Relaxed structures from a DFT study of AlEt3 adsorbed on bare NiSi(010), in the setting Pnma, whose b is the shortest axis

They can include metastable forms and reference structures, such as a clean host or a free molecule. Learned potentials proposed many of the starting structures, and made any amorphous part.

A slab (AlC6H15Ni40Si40), relaxed in rev-vdW-DF2 with the first 32 atoms held:
102
Lattice="10.2708 0 0 0 11.1947 0 0 0 28.252" pbc="T T F"
Si 4.219 0.472 5.045
Si 9.354 0.472 5.045
Si 1.651 2.326 5.045
Si 6.787 2.326 5.045
Ni 5.093 3.853 5.045
Ni 10.229 3.853 5.045
Ni 2.526 4.543 5.045
Ni 7.661 4.543 5.045
Si 4.219 6.07 5.045
Si 9.354 6.07 5.045
Si 1.651 7.924 5.045
Si 6.787 7.924 5.045
Ni 5.093 9.451 5.045
Ni 10.229 9.451 5.045
Ni 2.526 10.139 5.045
Ni 7.661 10.139 5.045
Ni 2.609 1.055 6.734
Ni 7.745 1.055 6.734
Ni 0.041 1.744 6.734
Ni 5.177 1.744 6.734
Si 3.484 3.271 6.734
Si 8.62 3.271 6.734
Si 0.916 5.125 6.734
Si 6.052 5.125 6.734
Ni 2.609 6.652 6.734
Ni 7.745 6.652 6.734
Ni 0.041 7.341 6.734
Ni 5.177 7.341 6.734
Si 3.484 8.869 6.734
Si 8.62 8.869 6.734
Si 0.916 10.723 6.734
Si 6.052 10.723 6.734
Si 4.208 5.904 8.258
Si 9.345 5.915 8.275
Si 1.632 8.084 8.273
Si 6.766 8.093 8.273
Ni 5.073 3.763 8.447
Ni 10.2 3.763 8.435
Ni 2.488 4.447 8.403
Ni 7.631 4.44 8.434
Ni 2.496 10.229 8.447
Ni 7.645 10.235 8.441
Si 4.179 0.575 8.468
Si 9.343 0.57 8.495
Si 1.619 2.237 8.472
Si 6.761 2.226 8.488
Ni 5.04 9.569 8.478
Ni 10.207 9.559 8.46
Ni 2.596 6.662 9.696
Ni 7.741 6.683 9.725
Ni 0.039 7.301 9.746
Ni 5.144 7.323 9.695
Si 0.909 5.166 9.996
Si 6.035 5.216 9.984
Si 8.608 8.792 9.996
Si 3.381 8.79 10.068
Ni 7.707 1.105 10.312
Ni 2.561 1.159 10.294
Ni 0.021 1.684 10.32
Ni 5.115 1.698 10.278
Si 8.678 3.342 10.265
Si 3.501 3.379 10.25
Si 1.095 10.581 10.349
Si 6.118 10.647 10.274
Si 4.069 11.124 11.541
Ni 7.623 4.964 11.611
Ni 5.058 8.96 11.619
Ni 10.212 9.024 11.61
Si 9.323 0.039 11.686
Si 6.724 2.764 11.699
Ni 5.029 4.218 11.683
Ni 10.173 4.212 11.72
Ni 2.494 5.011 11.651
Si 9.439 6.425 11.721
Si 4.348 6.451 11.68
Si 1.686 7.409 11.68
Si 6.923 7.547 11.719
Ni 7.613 9.783 11.713
Si 1.616 2.773 11.783
Ni 2.512 9.565 12.099
H 5.025 0.756 13.396
H 1.615 11.021 13.731
Al 3.967 9.001 13.994
H 0.005 9.13 14.006
C 1.989 10.045 14.092
C 5.117 0.554 14.494
H 5.585 6.237 14.453
H 6.327 9.95 14.475
H 3.065 6.61 14.6
C 0.852 9.223 14.709
H 5.96 1.192 14.814
C 5.315 10.268 14.784
H 4.199 0.96 14.948
H 2.666 10.377 14.917
H 1.162 8.201 14.967
C 3.771 7.326 15.054
C 5.107 6.634 15.365
H 0.461 9.7 15.624
H 5.83 7.326 15.827
H 5.27 10.091 15.877
H 3.299 7.65 16.003
H 4.984 5.783 16.056

A slab (AlC6H15Ni40Si40), relaxed in vdW-DF2 with the first 32 atoms held:
102
Lattice="10.5823 0 0 0 11.5342 0 0 0 29.1088" pbc="T T F"
Si 4.347 0.486 5.198
Si 9.638 0.486 5.198
Si 1.701 2.396 5.198
Si 6.992 2.396 5.198
Ni 5.248 3.97 5.198
Ni 10.54 3.97 5.198
Ni 2.602 4.68 5.198
Ni 7.894 4.68 5.198
Si 4.347 6.254 5.198
Si 9.638 6.254 5.198
Si 1.701 8.164 5.198
Si 6.992 8.164 5.198
Ni 5.248 9.738 5.198
Ni 10.54 9.738 5.198
Ni 2.602 10.447 5.198
Ni 7.894 10.447 5.198
Ni 2.688 1.087 6.938
Ni 7.98 1.087 6.938
Ni 0.043 1.796 6.938
Ni 5.334 1.796 6.938
Si 3.59 3.37 6.938
Si 8.881 3.37 6.938
Si 0.944 5.28 6.938
Si 6.236 5.28 6.938
Ni 2.688 6.854 6.938
Ni 7.98 6.854 6.938
Ni 0.043 7.564 6.938
Ni 5.334 7.564 6.938
Si 3.59 9.138 6.938
Si 8.881 9.138 6.938
Si 0.944 11.048 6.938
Si 6.236 11.048 6.938
Si 4.293 0.472 8.637
Si 9.621 0.464 8.647
Si 1.664 2.41 8.644
Si 6.956 2.408 8.648
Si 4.319 6.228 8.637
Si 9.598 6.215 8.62
Si 1.669 8.204 8.631
Si 6.945 8.2 8.635
Ni 7.9 10.431 8.645
Ni 5.255 3.998 8.667
Ni 10.537 3.988 8.653
Ni 2.607 4.645 8.654
Ni 7.894 4.641 8.669
Ni 5.236 9.783 8.703
Ni 10.548 9.776 8.682
Ni 2.599 10.421 8.679
Ni 2.649 6.889 10.313
Ni 7.949 6.913 10.347
Ni 10.579 7.506 10.319
Ni 7.963 1.132 10.382
Ni 2.642 1.154 10.415
Ni 0.03 1.721 10.401
Ni 5.287 1.737 10.383
Si 3.6 3.347 10.402
Si 8.928 3.318 10.408
Si 0.953 5.315 10.368
Si 6.261 5.343 10.378
Ni 5.282 7.526 10.368
Si 8.898 9.097 10.37
Si 6.299 11.076 10.404
Si 3.534 9.113 10.481
Si 1.072 11.028 10.481
Si 4.263 0.241 11.875
Ni 5.237 4 11.891
Ni 10.511 4.036 11.937
Ni 2.565 4.692 11.92
Ni 7.884 4.68 11.899
Ni 5.237 9.708 11.923
Ni 10.534 9.705 11.898
Ni 7.887 10.401 11.937
Si 6.988 2.538 12.031
Si 4.34 6.124 12.02
Si 1.629 8.12 12.038
Si 9.626 0.339 12.051
Si 1.667 2.56 12.09
Si 9.624 6.182 12.076
Si 7.009 8.257 12.058
Ni 2.647 10.195 12.461
H 1.584 0.15 14.095
H 4.716 1.675 14.382
H 0.115 9.703 14.472
Al 4.124 9.966 14.467
C 2.027 10.778 14.518
H 3.538 7.437 14.767
H 6.093 7.367 14.822
H 6.339 11.234 14.829
C 0.94 9.888 15.165
C 4.11 8.168 15.35
H 2.641 11.203 15.335
C 5.357 11.31 15.315
C 4.929 1.264 15.377
H 1.324 8.914 15.472
C 5.498 7.584 15.716
H 5.705 1.899 15.816
H 4.022 1.4 15.974
H 0.515 10.374 16.051
H 5.411 6.648 16.277
H 3.535 8.317 16.277
H 6.079 8.28 16.328
H 5.52 10.944 16.34

A slab (AlC6H15Ni40Si40), relaxed in rev-vdW-DF2 with the first 32 atoms held:
102
Lattice="10.2708 0 0 0 11.1947 0 0 0 28.252" pbc="T T F"
Si 4.219 0.472 5.045
Si 9.354 0.472 5.045
Si 1.651 2.326 5.045
Si 6.787 2.326 5.045
Ni 5.093 3.853 5.045
Ni 10.229 3.853 5.045
Ni 2.526 4.543 5.045
Ni 7.661 4.543 5.045
Si 4.219 6.07 5.045
Si 9.354 6.07 5.045
Si 1.651 7.924 5.045
Si 6.787 7.924 5.045
Ni 5.093 9.451 5.045
Ni 10.229 9.451 5.045
Ni 2.526 10.139 5.045
Ni 7.661 10.139 5.045
Ni 2.609 1.055 6.734
Ni 7.745 1.055 6.734
Ni 0.041 1.744 6.734
Ni 5.177 1.744 6.734
Si 3.484 3.271 6.734
Si 8.62 3.271 6.734
Si 0.916 5.125 6.734
Si 6.052 5.125 6.734
Ni 2.609 6.652 6.734
Ni 7.745 6.652 6.734
Ni 0.041 7.341 6.734
Ni 5.177 7.341 6.734
Si 3.484 8.869 6.734
Si 8.62 8.869 6.734
Si 0.916 10.723 6.734
Si 6.052 10.723 6.734
Si 4.201 5.913 8.268
Si 9.352 5.911 8.272
Si 1.64 8.073 8.28
Si 6.762 8.091 8.272
Ni 10.214 3.755 8.432
Ni 2.492 4.442 8.415
Ni 7.633 4.446 8.424
Ni 10.205 9.55 8.446
Ni 2.5 10.229 8.422
Ni 7.632 10.235 8.45
Si 4.173 0.576 8.483
Si 9.333 0.564 8.488
Si 1.639 2.208 8.516
Si 6.761 2.235 8.477
Ni 5.071 3.769 8.451
Ni 5.045 9.572 8.476
Ni 2.608 6.673 9.747
Ni 7.746 6.681 9.717
Ni 0.034 7.304 9.748
Ni 5.153 7.325 9.716
Si 0.905 5.173 9.99
Si 6.038 5.222 9.982
Si 3.411 8.828 10.034
Si 8.601 8.797 9.981
Si 3.493 3.348 10.245
Si 8.684 3.343 10.236
Ni 7.697 1.101 10.294
Ni 0.019 1.682 10.306
Ni 5.129 1.723 10.255
Si 1.048 10.615 10.293
Si 6.016 10.695 10.289
Ni 2.601 1.109 10.395
Ni 2.473 4.95 11.633
Ni 7.63 4.964 11.601
Ni 5.044 8.972 11.633
Ni 10.192 9.061 11.582
Si 9.301 0.059 11.69
Si 6.743 2.783 11.661
Ni 5.023 4.214 11.669
Ni 10.171 4.188 11.707
Si 4.295 6.434 11.673
Si 9.451 6.406 11.723
Si 1.655 7.477 11.673
Si 6.926 7.583 11.688
Ni 7.582 9.822 11.66
Si 1.596 2.729 11.776
Si 4.216 0.108 11.908
Ni 2.502 9.721 11.922
H 5.901 0.952 13.49
C 4.825 0.727 13.625
H 4.189 2.816 13.588
Al 3.584 8.454 13.564
H 1.732 10.84 13.641
H 0.192 8.951 14.137
C 2.143 9.937 14.134
C 4.103 1.924 14.237
H 4.795 11.061 14.314
H 3.028 1.731 14.379
H 5.501 6.033 14.516
C 1.002 9.196 14.845
H 2.855 10.355 14.871
H 6.345 7.524 14.955
H 4.532 2.193 15.216
C 5.51 6.864 15.24
C 4.173 7.612 15.259
H 1.32 8.245 15.304
H 3.361 6.926 15.565
H 0.563 9.815 15.646
H 4.186 8.413 16.021
H 5.75 6.434 16.226

A slab (AlC6H15Ni40Si40), relaxed in vdW-DF2 with the first 32 atoms held:
102
Lattice="10.5823 0 0 0 11.5342 0 0 0 29.1088" pbc="T T F"
Si 4.347 0.486 5.198
Si 9.638 0.486 5.198
Si 1.701 2.396 5.198
Si 6.992 2.396 5.198
Ni 5.248 3.97 5.198
Ni 10.54 3.97 5.198
Ni 2.602 4.68 5.198
Ni 7.894 4.68 5.198
Si 4.347 6.254 5.198
Si 9.638 6.254 5.198
Si 1.701 8.164 5.198
Si 6.992 8.164 5.198
Ni 5.248 9.738 5.198
Ni 10.54 9.738 5.198
Ni 2.602 10.447 5.198
Ni 7.894 10.447 5.198
Ni 2.688 1.087 6.938
Ni 7.98 1.087 6.938
Ni 0.043 1.796 6.938
Ni 5.334 1.796 6.938
Si 3.59 3.37 6.938
Si 8.881 3.37 6.938
Si 0.944 5.28 6.938
Si 6.236 5.28 6.938
Ni 2.688 6.854 6.938
Ni 7.98 6.854 6.938
Ni 0.043 7.564 6.938
Ni 5.334 7.564 6.938
Si 3.59 9.138 6.938
Si 8.881 9.138 6.938
Si 0.944 11.048 6.938
Si 6.236 11.048 6.938
Si 9.61 0.466 8.64
Si 6.947 2.417 8.641
Ni 10.552 3.983 8.648
Ni 7.903 4.653 8.649
Si 4.301 6.217 8.628
Si 9.617 6.228 8.641
Si 1.654 8.183 8.63
Si 6.955 8.205 8.632
Ni 10.537 9.771 8.649
Si 4.302 0.493 8.669
Si 1.69 2.386 8.689
Ni 5.249 3.994 8.669
Ni 2.603 4.636 8.674
Ni 5.248 9.792 8.711
Ni 2.608 10.428 8.679
Ni 7.889 10.43 8.661
Ni 7.957 6.912 10.34
Ni 5.3 7.51 10.329
Ni 7.959 1.144 10.353
Ni 0.016 1.748 10.373
Ni 5.298 1.753 10.431
Si 3.6 3.319 10.411
Si 8.931 3.347 10.382
Si 0.926 5.318 10.369
Si 6.279 5.338 10.362
Ni 2.636 6.882 10.358
Ni 0.012 7.507 10.383
Si 3.552 9.034 10.351
Si 8.905 9.089 10.363
Si 0.974 11.094 10.395
Si 6.233 11.14 10.438
Ni 2.68 1.142 10.532
Ni 5.178 9.716 11.825
Ni 5.245 4.018 11.879
Ni 10.496 4.04 11.95
Ni 2.537 4.666 11.893
Ni 7.901 4.702 11.903
Ni 10.512 9.751 11.871
Ni 2.599 10.363 11.904
Ni 7.871 10.418 11.883
Si 7.021 2.581 11.977
Si 4.311 6.109 11.954
Si 6.962 8.286 12.018
Si 9.611 0.367 12.061
Si 1.617 2.532 12.093
Si 9.629 6.198 12.115
Si 1.631 8.186 12.139
Si 4.323 0.349 12.227
C 4.787 0.872 14.046
H 5.883 0.918 14.075
H 4.479 3.046 14.13
Al 2.773 9.201 14.195
H 4.575 7.346 14.548
H 4.515 0.008 14.662
H 3.098 2.107 14.706
C 4.19 2.143 14.68
H 1.5 11.433 14.718
H 10.268 9.669 14.919
C 4.117 8.106 15.189
H 5.89 9.411 15.212
C 1.692 10.508 15.273
H 4.546 2.258 15.708
C 0.343 9.911 15.76
H 3.523 7.548 15.93
C 5.225 8.91 15.922
H 2.306 10.791 16.14
H 0.488 8.991 16.336
H 10.383 10.614 16.401
H 5.847 8.26 16.545
H 4.803 9.678 16.577
